Relaxed structures from a DFT study of Hf(OiPr)4 adsorbed on TiN(111), with a full layer of O in the places of the next N

They can include metastable forms and reference structures, such as a clean host or a free molecule. Learned potentials proposed many of the starting structures, and made any amorphous part.

A slab (C12H28HfN57O42Ti76), relaxed in r2SCAN+rVV10 with the first 76 atoms held:
216
Lattice="13.0203 0 0 -6.5102 11.2759 0 0 0 33" pbc="T T F"
O 1.713 0.198 5
O 6.853 0.791 5
O 11.992 1.385 5
O 4.112 1.978 5
O 9.251 2.572 5
O 1.371 3.165 5
O 6.51 3.759 5
O -1.371 4.352 5
O 3.769 4.946 5
O 8.909 5.539 5
O 1.028 6.133 5
O 6.168 6.726 5
O -1.713 7.319 5
O 3.426 7.913 5
O -4.454 8.506 5
O 0.685 9.1 5
O 5.825 9.693 5
O -2.056 10.287 5
O 3.084 10.88 5
Ti 3.426 0.396 5.95
Ti 8.566 0.989 5.95
Ti 0.685 1.583 5.95
Ti 5.825 2.176 5.95
Ti 10.964 2.769 5.95
Ti 3.084 3.363 5.95
Ti 8.223 3.957 5.95
Ti 0.343 4.55 5.95
Ti 5.482 5.143 5.95
Ti -2.398 5.737 5.95
Ti 2.741 6.33 5.95
Ti 7.881 6.924 5.95
Ti 0 7.517 5.95
Ti 5.14 8.111 5.95
Ti -2.741 8.704 5.95
Ti 2.398 9.298 5.95
Ti -5.482 9.891 5.95
Ti -0.343 10.485 5.95
Ti 4.797 11.078 5.95
N 0 0 7.17
N 5.14 0.594 7.17
N 10.279 1.187 7.17
N 2.398 1.78 7.17
N 7.538 2.374 7.17
N -0.343 2.967 7.17
N 4.797 3.561 7.17
N 9.937 4.154 7.17
N 2.056 4.748 7.17
N 7.195 5.341 7.17
N -0.685 5.935 7.17
N 4.454 6.528 7.17
N -3.426 7.122 7.17
N 1.713 7.715 7.17
N 6.853 8.309 7.17
N -1.028 8.902 7.17
N 4.112 9.495 7.17
N -3.769 10.089 7.17
N 1.371 10.682 7.17
Ti 1.713 0.198 8.389
Ti 6.853 0.791 8.389
Ti 11.992 1.385 8.389
Ti 4.112 1.978 8.389
Ti 9.251 2.572 8.389
Ti 1.371 3.165 8.389
Ti 6.51 3.759 8.389
Ti -1.371 4.352 8.389
Ti 3.769 4.946 8.389
Ti 8.909 5.539 8.389
Ti 1.028 6.133 8.389
Ti 6.168 6.726 8.389
Ti -1.713 7.319 8.389
Ti 3.426 7.913 8.389
Ti -4.454 8.506 8.389
Ti 0.685 9.1 8.389
Ti 5.825 9.693 8.389
Ti -2.056 10.287 8.389
Ti 3.084 10.88 8.389
N 3.436 0.395 9.611
N 8.56 0.98 9.615
N 0.691 1.581 9.607
N 5.828 2.164 9.611
N 10.96 2.764 9.609
N 3.085 3.361 9.607
N 8.229 3.969 9.598
N 0.342 4.555 9.609
N 5.48 5.137 9.61
N -2.396 5.737 9.605
N 2.75 6.32 9.599
N 7.889 6.924 9.608
N -0.002 7.525 9.614
N 5.134 8.117 9.61
N -2.731 8.71 9.609
N 2.387 9.302 9.613
N -5.497 9.888 9.595
N -0.34 10.484 9.612
N 4.794 11.078 9.604
Ti 10.265 1.174 10.828
Ti 2.412 1.777 10.823
Ti 7.556 2.405 10.793
Ti -0.341 2.966 10.788
Ti 4.805 3.533 10.815
Ti 9.941 4.16 10.812
Ti 2.062 4.742 10.815
Ti 7.191 5.346 10.812
Ti -0.687 5.948 10.827
Ti 4.462 6.53 10.812
Ti -3.403 7.137 10.814
Ti 1.738 7.685 10.793
Ti 6.853 8.301 10.809
Ti 4.082 9.506 10.818
Ti -3.807 10.086 10.782
Ti 6.504 11.274 10.812
Ti 5.167 0.56 10.873
Ti -1.012 8.94 10.873
Ti 1.331 10.676 10.884
N 1.706 0.186 12.048
N 6.872 0.816 12.049
N 11.996 1.386 12.049
N -4.465 8.512 12.048
N 0.709 9.076 12.048
N 5.822 9.694 12.049
N -2.101 10.281 12.023
N 4.109 1.985 12.05
N 9.245 2.578 12.051
N 1.371 3.163 12.054
N 6.521 3.759 12.052
N -1.366 4.354 12.052
N 3.772 4.939 12.056
N 8.914 5.543 12.054
N 1.042 6.133 12.052
N 6.171 6.723 12.055
N -1.714 7.311 12.05
N 3.423 7.903 12.053
N 3.09 10.878 12.057
Ti 3.438 0.369 13.206
Ti 8.552 0.997 13.227
Ti 5.847 2.154 13.219
Ti 0.015 7.538 13.218
Ti -2.734 8.727 13.203
Ti 2.391 9.282 13.23
Ti 0.692 1.587 13.29
Ti 10.973 2.765 13.271
Ti 3.108 3.337 13.334
Ti 8.215 3.923 13.325
Ti 0.34 4.547 13.292
Ti 5.481 5.136 13.292
Ti -2.387 5.766 13.335
Ti 2.718 6.351 13.334
Ti 7.886 6.918 13.296
Ti 5.149 8.113 13.273
Ti -5.445 9.897 13.329
Ti 4.777 11.071 13.322
O 10.303 1.189 14.209
O 2.391 1.783 14.217
O 7.541 2.376 14.248
O -0.342 2.966 14.225
O 4.796 3.567 14.224
O 9.94 4.163 14.218
O 2.064 4.742 14.224
O 7.2 5.339 14.226
O -0.686 5.922 14.221
O 4.453 6.522 14.22
O -3.433 7.114 14.22
O 1.715 7.71 14.246
O 6.855 8.311 14.225
O 4.136 9.495 14.21
O -3.767 10.088 14.242
O 6.505 11.27 14.226
O 5.091 0.638 14.348
O -1.064 8.843 14.349
O 1.489 10.696 14.508
Ti -0.345 10.482 14.639
H 9.845 2.871 16.136
H 4.207 7.785 16.191
H -2.251 10.275 16.425
H 11.763 1.313 16.471
H 5.58 9.83 16.538
O -0.201 10.5 16.521
O 3.036 9.272 16.913
O 9.185 1.151 16.974
C 9.962 2.331 17.079
C 4.105 8.366 17.112
Hf 1.854 10.735 17.081
C -1.494 10.364 17.216
H 4.778 1.222 17.342
C 11.421 1.967 17.273
H -0.979 2.866 17.265
H -1.273 8.232 17.374
H 6.235 8.46 17.445
C 5.385 9.141 17.362
C 4.767 0.353 18.002
H 8.356 3.408 18.034
H 2.823 6.895 18.029
C -1.463 9.088 18.024
H 11.562 1.453 18.229
C 9.412 3.191 18.203
C 3.753 7.423 18.249
H 9.954 4.138 18.252
H 5.302 9.716 18.289
H 4.544 6.685 18.389
H 3.786 0.299 18.477
H -2.43 8.941 18.508
H 5.528 0.474 18.774
H -0.687 9.144 18.788
O 1.404 10.681 18.946
H 9.519 2.68 19.163
H 3.625 7.982 19.179
H 10.188 0.334 19.912
H 7.811 0.986 20.234
C 1.587 11.2 20.248
C 3.051 11.092 20.64
H 3.353 10.042 20.67
H -0.364 10.553 20.922
H 0.941 9.393 21.222
C 0.682 10.455 21.215
H 9.736 0.257 21.624
H 0.794 10.847 22.228

A slab (C12H28HfN57O42Ti76), relaxed in r2SCAN+rVV10 with the first 76 atoms held:
216
Lattice="13.0203 0 0 -6.5102 11.2759 0 0 0 33" pbc="T T F"
O 1.713 0.198 5
O 6.853 0.791 5
O 11.992 1.385 5
O 4.112 1.978 5
O 9.251 2.572 5
O 1.371 3.165 5
O 6.51 3.759 5
O -1.371 4.352 5
O 3.769 4.946 5
O 8.909 5.539 5
O 1.028 6.133 5
O 6.168 6.726 5
O -1.713 7.319 5
O 3.426 7.913 5
O -4.454 8.506 5
O 0.685 9.1 5
O 5.825 9.693 5
O -2.056 10.287 5
O 3.084 10.88 5
Ti 3.426 0.396 5.95
Ti 8.566 0.989 5.95
Ti 0.685 1.583 5.95
Ti 5.825 2.176 5.95
Ti 10.964 2.769 5.95
Ti 3.084 3.363 5.95
Ti 8.223 3.957 5.95
Ti 0.343 4.55 5.95
Ti 5.482 5.143 5.95
Ti -2.398 5.737 5.95
Ti 2.741 6.33 5.95
Ti 7.881 6.924 5.95
Ti 0 7.517 5.95
Ti 5.14 8.111 5.95
Ti -2.741 8.704 5.95
Ti 2.398 9.298 5.95
Ti -5.482 9.891 5.95
Ti -0.343 10.485 5.95
Ti 4.797 11.078 5.95
N 0 0 7.17
N 5.14 0.594 7.17
N 10.279 1.187 7.17
N 2.398 1.78 7.17
N 7.538 2.374 7.17
N -0.343 2.967 7.17
N 4.797 3.561 7.17
N 9.937 4.154 7.17
N 2.056 4.748 7.17
N 7.195 5.341 7.17
N -0.685 5.935 7.17
N 4.454 6.528 7.17
N -3.426 7.122 7.17
N 1.713 7.715 7.17
N 6.853 8.309 7.17
N -1.028 8.902 7.17
N 4.112 9.495 7.17
N -3.769 10.089 7.17
N 1.371 10.682 7.17
Ti 1.713 0.198 8.389
Ti 6.853 0.791 8.389
Ti 11.992 1.385 8.389
Ti 4.112 1.978 8.389
Ti 9.251 2.572 8.389
Ti 1.371 3.165 8.389
Ti 6.51 3.759 8.389
Ti -1.371 4.352 8.389
Ti 3.769 4.946 8.389
Ti 8.909 5.539 8.389
Ti 1.028 6.133 8.389
Ti 6.168 6.726 8.389
Ti -1.713 7.319 8.389
Ti 3.426 7.913 8.389
Ti -4.454 8.506 8.389
Ti 0.685 9.1 8.389
Ti 5.825 9.693 8.389
Ti -2.056 10.287 8.389
Ti 3.084 10.88 8.389
N 3.431 0.398 9.613
N 8.561 0.983 9.612
N 0.687 1.584 9.617
N 5.824 2.167 9.609
N 10.959 2.762 9.608
N 3.082 3.362 9.61
N 8.23 3.971 9.595
N 0.345 4.552 9.611
N 5.486 5.137 9.616
N -2.396 5.737 9.602
N 2.757 6.314 9.601
N 7.887 6.927 9.61
N -0.003 7.525 9.607
N 5.137 8.116 9.615
N -2.733 8.714 9.606
N 2.39 9.299 9.61
N -5.5 9.887 9.598
N -0.342 10.484 9.605
N 4.795 11.076 9.609
Ti 10.264 1.168 10.827
Ti 2.412 1.777 10.834
Ti 7.548 2.412 10.773
Ti -0.353 2.977 10.812
Ti 4.802 3.533 10.822
Ti 9.944 4.167 10.821
Ti 2.056 4.741 10.833
Ti 7.208 5.353 10.83
Ti -0.684 5.949 10.818
Ti 4.467 6.526 10.811
Ti -3.402 7.144 10.802
Ti 1.733 7.672 10.781
Ti 6.857 8.296 10.83
Ti 4.081 9.502 10.824
Ti -3.812 10.084 10.786
Ti 6.501 11.273 10.811
Ti 5.167 0.558 10.87
Ti -1.012 8.944 10.865
Ti 1.33 10.675 10.872
N 6.876 0.847 12.003
N 8.901 5.546 12.049
N -1.711 7.322 12.03
N 0.715 9.06 12.009
N -2.098 10.284 12.012
N 1.709 0.187 12.057
N 11.989 1.382 12.063
N 4.108 1.981 12.062
N 9.241 2.572 12.051
N 1.371 3.164 12.072
N 6.521 3.753 12.058
N -1.36 4.338 12.052
N 3.773 4.936 12.066
N 1.033 6.132 12.056
N 6.17 6.726 12.073
N 3.426 7.9 12.054
N -4.455 8.508 12.057
N 5.819 9.691 12.063
N 3.085 10.874 12.057
Ti 3.478 0.361 13.228
Ti 8.516 0.952 13.219
Ti 5.838 2.121 13.229
Ti -2.409 5.706 13.205
Ti 0.028 7.544 13.186
Ti -2.729 8.744 13.18
Ti 2.351 9.307 13.228
Ti 0.698 1.589 13.301
Ti 10.963 2.749 13.32
Ti 8.201 3.898 13.338
Ti 0.322 4.558 13.293
Ti 5.482 5.141 13.296
Ti 2.721 6.357 13.326
Ti 7.911 6.909 13.3
Ti 5.157 8.112 13.321
Ti -5.441 9.906 13.34
Ti 4.767 11.065 13.334
Ti 3.103 3.344 13.364
O 10.274 1.186 14.222
O 2.397 1.776 14.223
O 7.533 2.358 14.249
O -0.359 2.965 14.237
O 4.801 3.558 14.225
O 9.924 4.141 14.204
O 2.06 4.748 14.23
O 7.213 5.33 14.229
O 4.45 6.527 14.232
O 1.706 7.719 14.222
O 6.865 8.313 14.232
O 4.107 9.483 14.221
O -3.758 10.083 14.221
O 6.504 11.266 14.227
O 5.146 0.578 14.341
O -0.748 5.997 14.291
O -3.326 7.12 14.303
O 1.352 10.669 14.338
O -1.085 8.771 14.45
Ti -0.352 10.454 15.007
Hf -1.788 7.179 16.059
H 1.66 6.302 16.419
H 7.973 5.07 16.543
H 8.21 1.372 16.568
H 2.232 8.701 16.603
H 10.005 3.633 16.695
O -0.222 10.711 16.73
H -3.241 11.225 16.671
O -2.477 5.583 16.833
O -0.035 7.359 16.822
H -4.774 10.359 16.8
O -2.726 8.627 16.898
H 5.825 2.052 17.082
C 1.231 6.898 17.236
H 2.342 11.122 17.211
C 8.217 0.704 17.434
C 9.872 4.477 17.387
C -3.888 10.675 17.356
C 8.39 4.786 17.51
C 2.14 8.086 17.5
C 6.806 0.265 17.778
H 3.139 7.753 17.789
H 7.845 3.913 17.876
C -3.172 9.466 17.934
C 5.858 1.431 17.982
H 2.308 0.075 18.154
H 4.85 1.081 18.202
H 0.417 5.168 18.226
H 8.236 5.612 18.209
H 8.649 1.244 18.278
H 8.067 8.327 18.328
H 1.728 8.7 18.306
C 1.073 6.008 18.457
H -2.284 9.808 18.49
H -1.472 3.862 18.606
C 10.497 4.122 18.726
H 0.307 10.902 18.668
H 6.202 2.049 18.813
H 2.041 5.616 18.777
C -4.07 8.673 18.871
H 9.981 3.271 19.176
H 0.634 6.574 19.282
H -3.54 7.801 19.259
H -2.597 4.971 19.41
H -4.396 9.287 19.713

The free adsorbate (C12H28HfO4), relaxed in r2SCAN+rVV10:
45
C12H28HfO4
Hf 0.357 0.112 -0.645
C -3.174 -1.825 -0.779
C -2.886 -0.376 -1.134
C -3.681 0.593 -0.274
O -1.514 -0.119 -0.986
H -4.23 -2.061 -0.923
H -2.918 -2.008 0.268
H -2.58 -2.495 -1.402
H -3.147 -0.209 -2.189
H -3.437 0.441 0.78
H -4.754 0.443 -0.406
H -3.439 1.623 -0.538
C 0.173 1.359 3.18
C 0.433 -0.036 2.637
C -0.713 -0.989 2.937
O 0.641 0.031 1.249
H 1.002 2.024 2.931
H 0.056 1.341 4.265
H -0.741 1.765 2.738
H 1.353 -0.43 3.092
H -0.505 -1.977 2.524
H -1.634 -0.613 2.484
H -0.87 -1.088 4.013
C 0.395 4.02 -0.613
C 1.391 3.144 -1.356
C 2.788 3.243 -0.766
O 0.961 1.807 -1.329
H 0.351 3.72 0.438
H -0.601 3.915 -1.045
H 0.685 5.072 -0.66
H 1.427 3.461 -2.408
H 2.77 2.93 0.281
H 3.477 2.594 -1.308
H 3.163 4.267 -0.815
C 0.72 -3.58 -1.837
C 1.868 -2.599 -1.662
C 2.758 -2.967 -0.486
O 1.361 -1.302 -1.485
H 0.084 -3.276 -2.669
H 0.111 -3.604 -0.929
H 1.09 -4.589 -2.031
H 2.474 -2.597 -2.579
H 3.565 -2.241 -0.378
H 3.197 -3.958 -0.62
H 2.172 -2.968 0.437

A slab (C12H28HfN57O42Ti76), relaxed in rev-vdW-DF2 with the first 76 atoms held:
216
Lattice="13.0385 0 0 -6.5193 11.2917 0 0 0 33.0462" pbc="T T F"
O 1.715 0.198 5.007
O 6.863 0.792 5.007
O 12.009 1.387 5.007
O 4.118 1.981 5.007
O 9.264 2.576 5.007
O 1.373 3.169 5.007
O 6.519 3.764 5.007
O -1.373 4.358 5.007
O 3.774 4.953 5.007
O 8.921 5.547 5.007
O 1.029 6.142 5.007
O 6.177 6.735 5.007
O -1.715 7.329 5.007
O 3.431 7.924 5.007
O -4.46 8.518 5.007
O 0.686 9.113 5.007
O 5.833 9.707 5.007
O -2.059 10.301 5.007
O 3.088 10.895 5.007
Ti 3.431 0.397 5.958
Ti 8.578 0.99 5.958
Ti 0.686 1.585 5.958
Ti 5.833 2.179 5.958
Ti 10.979 2.773 5.958
Ti 3.088 3.368 5.958
Ti 8.234 3.962 5.958
Ti 0.344 4.556 5.958
Ti 5.49 5.15 5.958
Ti -2.401 5.745 5.958
Ti 2.745 6.339 5.958
Ti 7.892 6.934 5.958
Ti 0 7.527 5.958
Ti 5.147 8.122 5.958
Ti -2.745 8.716 5.958
Ti 2.401 9.311 5.958
Ti -5.49 9.905 5.958
Ti -0.344 10.5 5.958
Ti 4.804 11.094 5.958
N 0 0 7.18
N 5.147 0.595 7.18
N 10.293 1.189 7.18
N 2.401 1.782 7.18
N 7.549 2.377 7.18
N -0.344 2.971 7.18
N 4.804 3.566 7.18
N 9.951 4.16 7.18
N 2.059 4.755 7.18
N 7.205 5.348 7.18
N -0.686 5.943 7.18
N 4.46 6.537 7.18
N -3.431 7.132 7.18
N 1.715 7.726 7.18
N 6.863 8.321 7.18
N -1.029 8.915 7.18
N 4.118 9.508 7.18
N -3.774 10.103 7.18
N 1.373 10.697 7.18
Ti 1.715 0.198 8.401
Ti 6.863 0.792 8.401
Ti 12.009 1.387 8.401
Ti 4.118 1.981 8.401
Ti 9.264 2.576 8.401
Ti 1.373 3.169 8.401
Ti 6.519 3.764 8.401
Ti -1.373 4.358 8.401
Ti 3.774 4.953 8.401
Ti 8.921 5.547 8.401
Ti 1.029 6.142 8.401
Ti 6.177 6.735 8.401
Ti -1.715 7.329 8.401
Ti 3.431 7.924 8.401
Ti -4.46 8.518 8.401
Ti 0.686 9.113 8.401
Ti 5.833 9.707 8.401
Ti -2.059 10.301 8.401
Ti 3.088 10.895 8.401
N 3.422 0.4 9.624
N 8.562 0.988 9.611
N 0.686 1.584 9.623
N 5.832 2.179 9.62
N 10.988 2.773 9.625
N 3.083 3.36 9.625
N 8.239 3.96 9.623
N 0.344 4.546 9.622
N 5.486 5.146 9.623
N -2.401 5.742 9.621
N 2.752 6.354 9.61
N 7.89 6.938 9.623
N -0.002 7.522 9.623
N 5.148 8.123 9.619
N -2.734 8.703 9.611
N 2.409 9.311 9.623
N -5.494 9.913 9.626
N -0.347 10.505 9.624
N 4.813 11.1 9.623
Ti 5.122 0.602 10.836
Ti 10.257 1.184 10.803
Ti 7.542 2.376 10.831
Ti 4.792 3.555 10.843
Ti 9.961 4.156 10.844
Ti 2.074 4.79 10.8
Ti 7.205 5.347 10.81
Ti -0.681 5.919 10.834
Ti 4.465 6.544 10.834
Ti -3.426 7.125 10.832
Ti 1.712 7.729 10.829
Ti 6.86 8.335 10.841
Ti -1.021 8.916 10.83
Ti 4.139 9.527 10.833
Ti -3.753 10.069 10.801
Ti 1.372 10.691 10.829
Ti 0.015 0.037 10.889
Ti 2.365 1.778 10.885
Ti -0.319 2.94 10.885
N 1.741 0.162 12.041
N 11.969 1.381 12.043
N 1.391 3.21 12.036
N 6.855 0.791 12.074
N 4.124 1.978 12.069
N 9.26 2.566 12.067
N 6.517 3.764 12.074
N -1.376 4.362 12.068
N 3.769 4.961 12.067
N 8.922 5.541 12.071
N 1.04 6.143 12.068
N 6.176 6.733 12.069
N -1.713 7.322 12.074
N 3.436 7.925 12.07
N -4.45 8.52 12.064
N 0.684 9.112 12.073
N 5.832 9.702 12.068
N -2.061 10.291 12.067
N 3.083 10.902 12.064
Ti 3.401 0.387 13.234
Ti 10.997 2.741 13.232
Ti 3.057 3.365 13.226
Ti 0.367 4.534 13.227
Ti -5.471 9.923 13.234
Ti 4.811 11.12 13.232
Ti 8.611 0.998 13.336
Ti 8.242 3.963 13.314
Ti 5.493 5.142 13.318
Ti 2.737 6.306 13.344
Ti 7.888 6.929 13.289
Ti -0.002 7.521 13.315
Ti 5.159 8.148 13.344
Ti -2.763 8.737 13.339
Ti 2.411 9.301 13.295
Ti -0.338 10.504 13.319
Ti 5.803 2.172 13.355
Ti -2.38 5.721 13.355
O 6.861 8.312 14.244
O 4.116 9.502 14.247
O 5.151 0.589 14.254
O 10.296 1.185 14.272
O 7.542 2.37 14.254
O 4.808 3.568 14.252
O 9.946 4.162 14.252
O 2.056 4.746 14.276
O 7.205 5.348 14.258
O -0.686 5.945 14.255
O 4.462 6.544 14.258
O -3.427 7.128 14.255
O 1.719 7.723 14.257
O -1.032 8.912 14.257
O -3.777 10.101 14.271
O 1.375 10.698 14.256
O 2.443 1.788 14.39
O -0.366 3.006 14.387
O 6.502 11.245 14.44
Ti 0.687 1.586 14.818
H -4.59 8.392 16.099
H 3.045 10.746 16.082
H 1.465 3.445 16.405
O 0.66 1.554 16.755
H 6.298 7.362 16.812
H 3.696 8.462 16.826
H 7.668 6.28 17.145
C 3.229 10.552 17.148
C 8.174 8.384 17.164
H 1.981 8.785 17.169
C 1.186 2.841 17.29
H -0.8 3.693 17.376
C 7.206 7.24 17.421
C 3.01 9.073 17.431
O -5.517 9.629 17.422
O 4.596 10.887 17.39
H 3.177 2.022 17.489
H 9.057 1.226 17.736
H -3.045 7.379 17.75
H 1.278 11.259 17.746
H -2.937 9.156 17.78
Hf 6.434 11.141 17.761
C 8.854 0.172 17.974
C 0.068 3.543 18.034
C -3.593 8.301 17.996
C 2.432 2.552 18.1
H 2.879 3.499 18.433
H 0.415 4.531 18.369
H 6.923 7.204 18.485
H 3.18 8.855 18.498
H -0.237 2.96 18.917
H 2.188 1.949 18.988
H 9.02 0.01 19.052
H -3.829 8.295 19.072
O 0.091 0.318 19.61
C 0.038 0.147 21.018
H 7.168 9.363 20.991
H 4.75 10.249 20.999
H 10.984 0.714 21.118
H -4.517 10.519 21.086
C -5.539 10.315 21.433
C 5.118 11.185 21.447
H 0.387 1.097 21.468
H -5.523 10.206 22.527
H 5.048 11.098 22.541

A slab (C12H28HfN57O42Ti76), relaxed in vdW-DF2 with the first 76 atoms held:
216
Lattice="13.3432 0 0 -6.6716 11.5556 0 0 0 33.8184" pbc="T T F"
O 1.756 0.203 5.124
O 7.023 0.811 5.124
O 12.289 1.419 5.124
O 4.214 2.027 5.124
O 9.48 2.636 5.124
O 1.405 3.243 5.124
O 6.671 3.852 5.124
O -1.405 4.46 5.124
O 3.862 5.069 5.124
O 9.13 5.676 5.124
O 1.054 6.285 5.124
O 6.321 6.893 5.124
O -1.756 7.5 5.124
O 3.511 8.109 5.124
O -4.564 8.717 5.124
O 0.702 9.326 5.124
O 5.97 9.933 5.124
O -2.107 10.542 5.124
O 3.16 11.15 5.124
Ti 3.511 0.406 6.098
Ti 8.778 1.014 6.098
Ti 0.702 1.622 6.098
Ti 5.97 2.23 6.098
Ti 11.236 2.838 6.098
Ti 3.16 3.446 6.098
Ti 8.427 4.055 6.098
Ti 0.351 4.663 6.098
Ti 5.618 5.271 6.098
Ti -2.457 5.879 6.098
Ti 2.809 6.487 6.098
Ti 8.076 7.096 6.098
Ti 0 7.703 6.098
Ti 5.267 8.312 6.098
Ti -2.809 8.92 6.098
Ti 2.458 9.529 6.098
Ti -5.618 10.136 6.098
Ti -0.352 10.745 6.098
Ti 4.916 11.353 6.098
N 0 0 7.348
N 5.268 0.609 7.348
N 10.534 1.216 7.348
N 2.458 1.824 7.348
N 7.725 2.433 7.348
N -0.352 3.041 7.348
N 4.916 3.649 7.348
N 10.183 4.257 7.348
N 2.107 4.866 7.348
N 7.373 5.473 7.348
N -0.702 6.082 7.348
N 4.564 6.69 7.348
N -3.511 7.299 7.348
N 1.756 7.906 7.348
N 7.023 8.515 7.348
N -1.054 9.123 7.348
N 4.214 9.73 7.348
N -3.862 10.339 7.348
N 1.405 10.947 7.348
Ti 1.756 0.203 8.597
Ti 7.023 0.811 8.597
Ti 12.289 1.419 8.597
Ti 4.214 2.027 8.597
Ti 9.48 2.636 8.597
Ti 1.405 3.243 8.597
Ti 6.671 3.852 8.597
Ti -1.405 4.46 8.597
Ti 3.862 5.069 8.597
Ti 9.13 5.676 8.597
Ti 1.054 6.285 8.597
Ti 6.321 6.893 8.597
Ti -1.756 7.5 8.597
Ti 3.511 8.109 8.597
Ti -4.564 8.717 8.597
Ti 0.702 9.326 8.597
Ti 5.97 9.933 8.597
Ti -2.107 10.542 8.597
Ti 3.16 11.15 8.597
N 3.502 0.408 9.848
N 8.758 1.01 9.836
N 0.702 1.622 9.844
N 5.967 2.231 9.845
N 0.352 4.654 9.848
N 5.611 5.267 9.85
N -2.458 5.876 9.845
N 2.817 6.506 9.835
N 8.076 7.102 9.85
N 5.268 8.313 9.843
N -2.795 8.905 9.836
N 2.467 9.53 9.85
N -5.623 10.143 9.849
N 4.925 11.361 9.847
N 11.243 2.84 9.85
N 3.157 3.44 9.85
N 8.433 4.051 9.85
N -0.003 7.695 9.85
N -0.358 10.752 9.851
Ti 2.127 4.912 11.049
Ti 7.371 5.473 11.043
Ti -3.838 10.295 11.047
Ti 5.23 0.624 11.089
Ti 10.484 1.213 11.05
Ti 7.71 2.431 11.091
Ti 4.902 3.634 11.102
Ti 10.196 4.257 11.105
Ti -0.699 6.045 11.086
Ti 4.57 6.706 11.095
Ti -3.501 7.287 11.091
Ti 1.746 7.915 11.087
Ti 7.016 8.534 11.097
Ti -1.039 9.126 11.087
Ti 4.247 9.756 11.081
Ti 1.4 10.935 11.086
Ti 0.021 0.055 11.154
Ti 2.403 1.817 11.152
Ti -0.317 2.997 11.15
N 1.793 0.15 12.302
N 12.228 1.412 12.303
N 9.477 2.62 12.35
N 1.432 3.303 12.299
N 9.128 5.67 12.349
N 6.323 6.89 12.347
N 3.52 8.117 12.347
N -4.55 8.723 12.344
N 5.968 9.928 12.349
N -2.115 10.529 12.348
N 3.155 11.163 12.344
N 7.008 0.811 12.351
N 4.221 2.025 12.354
N 6.669 3.856 12.351
N -1.409 4.465 12.354
N 3.851 5.078 12.351
N 1.07 6.282 12.351
N -1.751 7.487 12.352
N 0.7 9.325 12.354
Ti 3.468 0.407 13.534
Ti 11.273 2.804 13.533
Ti 3.119 3.426 13.527
Ti 0.37 4.623 13.529
Ti -5.608 10.171 13.529
Ti 4.941 11.386 13.529
Ti 8.435 4.064 13.617
Ti 5.63 5.253 13.622
Ti 8.064 7.084 13.587
Ti 0.002 7.704 13.612
Ti 2.461 9.514 13.591
Ti -0.333 10.742 13.623
Ti 8.833 1.024 13.689
Ti 5.933 2.208 13.721
Ti -2.424 5.855 13.724
Ti 2.791 6.432 13.703
Ti 5.276 8.346 13.709
Ti -2.835 8.957 13.693
O 5.272 0.606 14.568
O 10.535 1.214 14.589
O 7.714 2.422 14.565
O 4.926 3.646 14.562
O 10.179 4.268 14.563
O 2.107 4.859 14.597
O 7.373 5.474 14.567
O -0.707 6.082 14.572
O 4.564 6.703 14.568
O -3.501 7.297 14.567
O 1.768 7.897 14.567
O 7.013 8.506 14.553
O -1.067 9.12 14.566
O 4.219 9.722 14.557
O -3.865 10.334 14.585
O 1.412 10.958 14.567
O 2.458 1.822 14.712
O -0.348 3.039 14.708
O 6.672 11.548 14.751
Ti 0.703 1.62 15.246
H 3.349 11.002 16.446
H -4.801 8.84 16.452
H 1.52 3.526 16.847
O 0.684 1.637 17.227
H 6.509 7.701 17.313
H 4.004 8.757 17.292
H 7.919 6.645 17.443
H 2.261 9.003 17.448
C -4.951 8.756 17.526
C 3.416 10.833 17.518
C 1.203 2.981 17.742
H -0.786 3.838 17.699
C 7.469 7.569 17.817
C 3.237 9.339 17.808
H -3.056 7.776 17.869
O -5.608 9.992 17.933
O 4.763 11.24 17.902
H 1.39 11.477 17.9
H 9.257 1.222 17.995
H -2.981 9.54 17.976
H 3.186 2.175 18.073
C 9.072 0.172 18.233
C -3.588 8.665 18.217
Hf 6.615 11.503 18.331
C 0.043 3.72 18.401
C 2.419 2.72 18.626
H 0.375 4.716 18.704
H 2.843 3.677 18.942
H 7.298 7.468 18.893
H 3.304 9.144 18.884
H 9.129 0.037 19.317
H -0.306 3.187 19.29
H -3.706 8.604 19.303
H 2.141 2.153 19.518
O 0.105 0.42 20.215
H 11.029 0.561 21.431
H 4.933 10.44 21.437
C -0.16 0.368 21.634
H -0.601 2.487 21.821
C 5.08 11.428 21.878
H 1.115 2.086 22.029
H -6.121 11.207 22.065
C 0.096 1.756 22.239
H 4.878 11.359 22.95
H -0.04 1.728 23.323
